Relaxed surfaces of In16O17 (I-4m2)

Miller indices refer to the conventional cell with roughly a = 3.9 Å, c = 76.5 Å. A slab's termination, or an adsorbate's site, needn't be the most stable one. Unless it was free, the lattice is the bulk crystal's, which may come from another functional.

A (001) slab (32 In and 34 O atoms), relaxed in r2SCAN with the first 48 atoms held:
66
Lattice="5.4826 0 0 0 5.4826 0 0 0 52.7004" pbc="T T F"
In 4.112 1.371 13.383
In 1.371 4.112 13.383
O 0 0 14.392
O 2.741 0 14.395
O 0 2.741 14.395
O 2.741 2.741 14.392
In 1.371 1.371 15.397
In 4.112 4.112 15.397
In 1.371 1.371 18.167
In 4.112 4.112 18.167
O 0 0 19.175
O 2.741 0 19.175
O 0 2.741 19.175
O 2.741 2.741 19.175
In 4.112 1.371 20.181
In 1.371 4.112 20.181
In 4.112 1.371 22.951
In 1.371 4.112 22.951
O 0 0 23.958
O 2.741 0 23.958
O 0 2.741 23.958
O 2.741 2.741 23.958
In 1.371 1.371 24.966
In 4.112 4.112 24.966
In 1.371 1.371 27.735
In 4.112 4.112 27.735
O 0 0 28.742
O 2.741 0 28.742
O 0 2.741 28.742
O 2.741 2.741 28.742
In 4.112 1.371 29.75
In 1.371 4.112 29.75
In 4.112 1.371 32.519
In 1.371 4.112 32.519
O 0 0 33.526
O 2.741 0 33.526
O 0 2.741 33.526
O 2.741 2.741 33.526
In 1.371 1.371 34.534
In 4.112 4.112 34.534
In 1.371 1.371 37.303
In 4.112 4.112 37.303
O 0 0 38.306
O 2.741 0 38.308
O 0 2.741 38.308
O 2.741 2.741 38.306
In 4.112 1.371 39.318
In 1.371 4.112 39.318
O 0 0 7.453
In 1.153 1.153 8.708
In 4.33 4.33 8.708
O 2.741 2.741 9.276
O 2.741 0 9.569
O 0 2.741 9.569
O 0 0 10.217
In 3.986 1.496 10.621
In 1.496 3.986 10.621
In 3.986 1.245 42.08
In 1.496 4.238 42.08
O 0 2.741 42.483
O 0 0 43.132
O 2.741 2.741 43.132
O 2.741 0 43.425
In 1.153 1.589 43.992
In 4.33 3.894 43.992
O 0 2.741 45.247

A (001) slab (16 In and 17 O atoms), relaxed in r2SCAN with the first 24 atoms held:
33
Lattice="3.8768 0 0 0 3.8768 0 0 0 49.9216" pbc="T T F"
In 0 1.938 11.954
O 0 0 12.962
O 1.938 1.938 12.962
In 1.938 0 13.969
In 1.938 0 16.738
O 0 0 17.745
O 1.938 1.938 17.745
In 0 1.938 18.753
In 0 1.938 21.522
O 0 0 22.529
O 1.938 1.938 22.529
In 1.938 0 23.537
In 1.938 0 26.306
O 0 0 27.313
O 1.938 1.938 27.313
In 0 1.938 28.321
In 0 1.938 31.09
O 0 0 32.093
O 1.938 1.938 32.096
In 1.938 0 33.105
In 1.938 0 35.884
O 1.938 1.938 36.672
O 0 0 37.15
In 0 1.938 37.964
In 1.938 0 7.151
O 0 0 8.158
O 1.938 1.938 8.158
In 0 1.938 9.173
O 1.938 1.938 39.334
In 1.938 0 40.588
O 0 0 41.377
O 1.938 1.938 42.028
In 0 1.938 42.698

A (107) slab (48 In and 51 O atoms), relaxed in r2SCAN with the first 42 atoms held:
99
Lattice="3.8768 0 0 -1.9384 40.6895 0 0 0 26.7578" pbc="T T F"
In 0 20.666 11.246
In 1.938 38.109 11.247
O 0 26.768 11.348
In 1.938 15.509 11.478
O 1.938 21.615 11.581
In 0 10.353 11.71
O 0 16.459 11.814
In 1.938 5.196 11.942
O 1.938 34.225 11.93
O 1.938 11.302 12.046
In 0 0.04 12.174
O 0 6.146 12.278
In 0 35.502 12.381
O 1.938 0.994 12.511
O 1.938 36.719 12.812
O 0 31.536 13.034
O 1.938 26.124 13.176
In 1.938 32.303 13.306
O 0 20.969 13.409
In 0 27.075 13.513
O 1.938 15.813 13.641
In 1.938 21.919 13.745
O 0 10.656 13.873
In 0 16.762 13.977
O 1.938 5.5 14.105
In 1.938 11.606 14.209
O 0 0.345 14.338
In 0 6.449 14.441
In 0 29.695 14.439
O 0 35.622 14.48
In 1.938 1.292 14.673
In 1.938 24.53 14.668
O 1.938 30.439 14.702
In 0 19.373 14.901
In 1.938 36.817 14.902
O 0 25.475 15.003
In 1.938 14.217 15.133
O 1.938 20.322 15.236
In 0 9.06 15.365
O 0 15.166 15.468
In 1.938 3.903 15.597
O 1.938 32.933 15.585
O 0 38.194 7.18
In 1.938 39.147 7.505
In 0 1.129 8.505
O 1.938 2.034 8.724
O 1.938 35.407 8.809
In 0 36.688 8.776
O 1.938 37.978 9.179
O 1.938 27.506 9.496
O 0 32.854 9.552
O 0 22.334 9.789
In 1.938 33.61 9.844
In 0 28.368 9.894
O 1.938 17.176 10.009
O 0 12.024 10.242
In 1.938 23.191 10.151
In 0 18.02 10.379
O 1.938 6.882 10.48
O 0 1.583 10.624
In 1.938 12.863 10.612
In 0 31.034 10.675
In 0 7.709 10.845
In 1.938 2.551 10.858
In 1.938 25.886 10.912
O 0 36.988 10.903
O 1.938 31.632 11.15
O 1.938 10.015 15.748
In 1.938 39.433 15.89
O 0 4.862 15.992
In 0 34.387 16.12
O 0 40.385 16.188
O 0 30.348 16.578
O 1.938 35.375 16.579
In 1.938 31.107 16.693
O 1.938 24.959 16.838
O 0 19.678 17.067
In 0 25.827 17.213
O 1.938 14.459 17.302
In 1.938 20.559 17.475
O 0 9.264 17.55
In 0 15.341 17.719
O 1.938 4.094 17.803
In 0 28.66 17.937
In 1.938 10.15 17.977
O 1.938 39.749 18.08
In 0 4.99 18.213
In 1.938 23.292 18.198
O 1.938 29.577 18.287
In 0 40.607 18.308
In 0 18.039 18.453
O 0 24.147 18.609
In 1.938 12.836 18.708
O 1.938 18.883 18.865
In 0 7.659 18.968
O 0 13.679 19.116
In 1.938 2.528 19.261
O 1.938 8.494 19.383
O 0 3.351 19.664

A (103) slab (48 In and 51 O atoms), relaxed in r2SCAN with the first 35 atoms held:
99
Lattice="3.8768 0 0 -1.9384 38.7987 0 0 0 25.5598" pbc="T T F"
O 1.938 34.44 10.724
O 1.938 10.417 11.003
O 1.938 37.056 11.12
In 0 11.412 11.154
O 0 24.896 11.237
In 0 38.394 11.323
In 1.938 25.893 11.389
O 0 0.872 11.517
In 0 14.15 11.569
O 1.938 15.146 11.72
In 1.938 28.631 11.804
O 0 29.622 11.954
O 0 5.397 12.203
In 1.938 6.391 12.353
O 1.938 19.876 12.437
In 0 20.872 12.588
O 0 34.622 12.712
In 1.938 9.129 12.768
In 1.938 35.427 12.834
O 0 10.126 12.92
In 0 23.61 13.003
O 1.938 24.605 13.154
O 1.938 0.109 13.362
In 0 1.362 13.551
O 0 14.855 13.636
In 1.938 15.851 13.787
O 1.938 29.334 13.871
In 0 4.109 13.968
In 0 30.332 14.022
O 1.938 5.109 14.12
In 1.938 18.589 14.203
O 0 19.585 14.353
In 0 33.079 14.439
O 1.938 33.859 14.557
O 1.938 9.835 14.836
O 1.938 11.153 7.108
In 0 12.027 7.339
O 0 25.597 7.33
O 0 1.292 7.526
In 1.938 0.04 7.639
In 1.938 26.487 7.55
In 0 14.781 7.772
O 1.938 15.679 7.823
O 1.938 37.552 7.83
In 1.938 29.235 7.987
O 0 30.117 8.032
O 0 6.151 8.377
In 1.938 7.011 8.621
O 1.938 20.616 8.602
In 1.938 9.789 8.833
In 0 21.503 8.843
O 0 35.21 8.96
O 0 10.766 9.063
In 0 24.276 9.071
In 1.938 36.003 9.17
O 1.938 25.239 9.296
O 1.938 0.795 9.596
In 0 1.904 9.571
O 0 15.45 9.802
In 1.938 16.448 9.888
In 0 4.696 10.024
O 1.938 29.885 10.019
In 0 30.913 10.098
O 1.938 5.693 10.298
In 1.938 19.217 10.281
In 0 33.675 10.442
O 0 20.186 10.527
O 1.938 36.594 14.947
In 0 10.783 15.065
O 0 24.374 15.065
In 0 37.965 15.233
In 1.938 25.318 15.302
O 0 0.382 15.434
In 0 13.556 15.467
O 1.938 14.555 15.56
In 1.938 28.132 15.783
O 0 29.121 15.837
O 0 4.691 16.104
In 1.938 5.67 16.29
O 1.938 19.273 16.292
In 1.938 35.013 16.349
O 0 34.24 16.377
In 1.938 8.469 16.481
In 0 20.229 16.503
O 0 9.342 16.735
In 0 23.016 16.722
O 1.938 23.906 16.977
O 0 38.362 17.345
In 0 0.613 17.494
O 0 14.349 17.538
In 1.938 15.241 17.576
In 0 30.128 17.711
In 0 3.418 17.817
O 1.938 29.254 17.764
O 1.938 4.277 18.036
In 1.938 18 18.009
In 0 32.979 18.113
O 0 18.886 18.242
O 1.938 33.923 18.263

A (105) slab (48 In and 51 O atoms), relaxed in r2SCAN with the first 50 atoms held:
99
Lattice="3.8768 0 0 -1.9384 39.5659 0 0 0 28.5568" pbc="T T F"
In 1.938 17.253 11.529
In 0 25.052 11.5
O 0 1.615 11.577
O 1.938 26.027 11.747
O 1.938 11.164 11.99
In 0 12.14 12.237
In 1.938 19.938 12.208
O 0 36.04 12.277
O 0 20.915 12.454
In 1.938 36.829 12.476
O 0 6.052 12.698
In 1.938 7.027 12.944
In 0 14.825 12.915
O 1.938 30.665 12.918
O 1.938 15.802 13.162
In 0 31.643 13.166
O 1.938 0.677 13.339
In 0 1.905 13.649
In 1.938 9.712 13.622
O 0 25.553 13.626
In 0 34.337 13.846
O 0 10.689 13.869
In 1.938 26.53 13.873
O 1.938 35.102 14.039
In 0 4.599 14.33
O 1.938 20.44 14.334
O 1.938 5.58 14.578
In 0 21.417 14.58
In 1.938 29.215 14.551
O 1.938 37.667 14.687
O 0 30.187 14.797
O 0 15.327 15.041
In 0 38.979 15.019
O 0 0.665 15.335
In 1.938 16.304 15.288
In 0 24.102 15.259
O 1.938 25.078 15.505
O 1.938 10.215 15.749
In 0 11.19 15.995
In 1.938 18.989 15.966
O 0 35.09 16.036
O 0 19.965 16.213
In 1.938 35.879 16.235
O 0 5.103 16.456
In 1.938 6.077 16.703
In 0 13.875 16.674
O 1.938 29.715 16.677
O 1.938 14.852 16.92
In 0 30.693 16.924
O 0 39.293 17.098
O 0 2.318 7.621
In 1.938 1.056 7.68
O 1.938 39.339 7.882
O 0 36.969 8.819
O 1.938 31.65 9.119
In 1.938 37.701 9.119
In 0 32.544 9.438
O 1.938 1.726 9.662
In 0 2.816 9.698
O 0 26.56 9.886
In 0 35.233 10.053
In 1.938 27.451 10.166
O 1.938 35.88 10.439
In 0 5.489 10.629
O 1.938 21.457 10.592
In 1.938 30.192 10.699
O 1.938 6.409 10.821
In 0 22.338 10.88
O 0 31.11 11.052
O 1.938 38.58 11.186
In 1.938 0.415 11.291
O 0 16.363 11.282
In 0 0.809 17.363
In 1.938 8.777 17.379
O 0 24.587 17.393
In 0 33.511 17.506
O 0 9.749 17.695
In 1.938 25.503 17.724
O 1.938 34.446 17.851
In 0 3.574 18.123
O 1.938 19.426 18.105
In 1.938 28.275 18.241
O 1.938 4.533 18.314
In 0 20.342 18.438
O 0 29.186 18.534
O 0 14.284 18.82
In 0 23.088 18.926
In 1.938 15.203 19.15
O 1.938 23.959 19.261
O 1.938 9.149 19.563
In 1.938 17.938 19.647
In 0 10.074 19.895
O 0 18.808 19.98
O 0 4.104 20.266
In 1.938 4.996 20.398
In 0 12.81 20.377
O 1.938 13.678 20.704
In 1.938 7.688 21.117
O 0 8.532 21.46

A (102) slab (96 In and 102 O atoms), relaxed in r2SCAN with the first 74 atoms held:
198
Lattice="3.8768 0 0 0 77.1117 0 0 0 25.9165" pbc="T T F"
In 0 5.597 10.93
In 1.938 63.387 10.926
O 1.938 6.603 11.032
O 0 25.832 11.027
O 1.938 45.157 11.032
O 0 64.388 11.027
In 1.938 26.835 11.129
In 0 46.157 11.133
In 1.938 29.59 11.407
In 0 48.912 11.411
O 1.938 11.359 11.513
O 0 30.588 11.508
O 1.938 49.915 11.513
O 0 69.147 11.508
In 0 12.361 11.614
In 1.938 70.151 11.61
In 0 15.116 11.892
In 1.938 72.915 11.889
O 1.938 16.118 11.994
O 0 35.62 12.016
O 1.938 54.674 11.994
O 0 73.7 11.968
In 1.938 36.429 12.098
In 0 55.676 12.095
O 0 76.332 12.234
In 1.938 0.567 12.37
In 0 58.432 12.373
O 0 1.852 12.5
O 1.938 20.878 12.475
O 0 39.932 12.452
O 1.938 59.434 12.475
In 0 21.881 12.576
In 1.938 41.193 12.58
In 0 24.636 12.855
In 1.938 43.958 12.859
O 0 6.406 12.96
O 1.938 25.637 12.956
O 0 44.964 12.961
O 1.938 64.193 12.956
In 1.938 7.406 13.062
In 0 65.196 13.057
In 1.938 10.161 13.34
In 0 67.951 13.336
O 0 11.164 13.441
O 1.938 30.396 13.437
O 0 49.72 13.441
O 1.938 68.949 13.436
In 0 31.4 13.538
In 1.938 50.722 13.543
In 0 34.165 13.818
In 1.938 53.477 13.821
O 0 15.924 13.922
O 1.938 34.949 13.897
O 0 54.479 13.922
O 1.938 73.981 13.945
In 1.938 16.926 14.024
In 0 74.79 14.027
O 1.938 37.581 14.163
In 1.938 19.681 14.302
In 0 38.928 14.299
O 1.938 1.182 14.381
O 0 20.683 14.403
O 1.938 40.213 14.429
O 0 59.239 14.403
In 0 2.442 14.508
In 1.938 60.241 14.505
In 0 5.207 14.788
In 1.938 62.997 14.783
O 1.938 6.214 14.889
O 0 25.442 14.884
O 1.938 44.767 14.889
O 0 63.998 14.884
In 1.938 26.446 14.986
In 0 45.767 14.99
O 0 26.333 7.084
O 1.938 45.663 7.109
In 1.938 27.21 7.264
In 0 46.559 7.301
In 1.938 29.982 7.528
O 0 30.897 7.547
O 1.938 11.885 7.589
In 0 49.335 7.596
O 1.938 50.221 7.589
O 0 69.607 7.605
In 0 12.768 7.781
In 1.938 70.526 7.807
In 0 15.541 8.071
O 1.938 16.445 8.073
O 1.938 55.162 8.09
In 1.938 73.284 8.207
O 0 74.052 8.179
In 0 56.053 8.271
O 0 36.346 8.368
O 0 2.207 8.5
O 0 40.515 8.523
O 1.938 21.423 8.604
In 0 58.831 8.555
O 1.938 59.726 8.554
In 1.938 0.986 8.714
In 1.938 41.582 8.677
In 0 22.307 8.808
In 1.938 36.819 8.81
In 0 25.087 8.911
In 1.938 44.404 8.901
O 0 6.933 9.129
O 1.938 26.072 9.064
O 0 45.345 9.073
O 1.938 64.654 9.112
O 0 76.878 9.142
In 1.938 7.802 9.28
In 0 65.572 9.261
In 1.938 10.6 9.379
In 0 68.364 9.382
O 1.938 30.734 9.527
O 0 11.592 9.563
In 0 31.694 9.595
O 0 50.112 9.575
In 1.938 51.116 9.624
O 1.938 69.317 9.588
In 1.938 53.898 9.892
O 0 16.322 10.06
In 1.938 17.319 10.096
In 0 34.398 10.133
O 1.938 35.198 10.139
O 0 54.873 10.055
O 1.938 74.243 10.159
In 0 75.149 10.234
In 1.938 20.101 10.366
In 0 39.499 10.416
O 0 21.081 10.547
O 1.938 38.037 10.521
O 1.938 40.667 10.532
O 0 59.616 10.537
O 1.938 1.787 10.634
In 0 2.844 10.558
In 1.938 60.625 10.572
In 1.938 29.196 15.342
O 0 30.181 15.341
In 0 48.527 15.348
O 1.938 10.928 15.385
O 1.938 49.542 15.379
O 0 68.691 15.391
In 1.938 69.632 15.546
In 1.938 72.395 15.549
In 0 11.908 15.563
O 0 73.189 15.695
In 0 14.706 15.811
O 1.938 15.703 15.85
O 0 35.118 15.777
In 1.938 36.017 15.889
O 1.938 54.273 15.861
O 0 76.044 15.888
In 0 55.251 16.028
In 1.938 0.313 16.266
O 0 39.776 16.251
In 0 58.03 16.287
O 1.938 59.035 16.34
O 0 1.513 16.426
O 1.938 20.458 16.353
In 0 21.44 16.533
In 1.938 40.784 16.546
In 0 24.24 16.633
In 1.938 43.583 16.673
O 1.938 25.13 16.792
O 0 44.525 16.805
O 0 5.879 16.893
O 1.938 63.734 16.852
In 1.938 6.869 17.042
In 0 64.694 17.023
In 1.938 9.671 17.106
In 0 67.47 17.143
O 0 10.553 17.311
O 1.938 30.066 17.334
In 0 30.997 17.328
O 1.938 37.502 17.299
O 1.938 68.382 17.335
In 0 74.505 17.326
O 0 49.428 17.362
In 1.938 50.32 17.365
In 0 33.779 17.496
In 1.938 53.096 17.649
O 1.938 34.535 17.675
O 1.938 73.951 17.656
O 0 15.59 17.836
In 1.938 16.491 17.833
O 0 53.989 17.828
In 0 38.599 17.97
In 1.938 19.268 18.126
O 0 20.155 18.321
O 0 58.891 18.33
In 1.938 59.779 18.335
O 1.938 0.803 18.358
O 1.938 39.759 18.435
In 0 1.861 18.468
In 1.938 62.548 18.637
In 0 4.679 18.659
O 1.938 5.543 18.84
O 0 63.444 18.822
